Relaxed structures from a DFT study of gaseous Re(NMe2); name: (dimethylamido)rhenium

They can include metastable forms and fragments. An ion may have rearranged or come apart. Learned potentials proposed many of the starting structures.

The neutral form of Re(NMe2) (2 C, 6 H, 1 N and 1 Re atoms, quintet), relaxed in ωB97X-D3(BJ):
10
pbc="F F F"
Re -1.122 -1.839 1.201
C 0.5 0.614 0.953
N -0.26 -0.415 0.274
C -0.299 -0.284 -1.168
H 0.078 1.608 0.753
H 0.485 0.45 2.031
H 1.547 0.613 0.622
H -0.886 -1.092 -1.609
H 0.713 -0.325 -1.595
H -0.757 0.67 -1.462

The cation of Re(NMe2) (2 C, 6 H, 1 N and 1 Re atoms, charge +1, sextet), relaxed in ωB97X-D3(BJ):
10
pbc="F F F"
Re -1.085 -1.812 1.187
C 0.509 0.628 0.969
N -0.243 -0.409 0.267
C -0.309 -0.295 -1.188
H 0.063 1.608 0.777
H 0.497 0.451 2.048
H 1.549 0.63 0.633
H -0.892 -1.116 -1.614
H 0.698 -0.332 -1.613
H -0.788 0.647 -1.468

The anion of Re(NMe2) (2 C, 6 H, 1 N and 1 Re atoms, charge -1, sextet), relaxed in ωB97X-D3(BJ):
10
pbc="F F F"
Re -1.205 -1.986 1.277
C 0.486 0.607 0.924
N -0.261 -0.434 0.278
C -0.276 -0.262 -1.146
H 0.068 1.615 0.722
H 0.485 0.463 2.009
H 1.544 0.636 0.593
H -0.848 -1.065 -1.623
H 0.743 -0.275 -1.585
H -0.735 0.7 -1.451
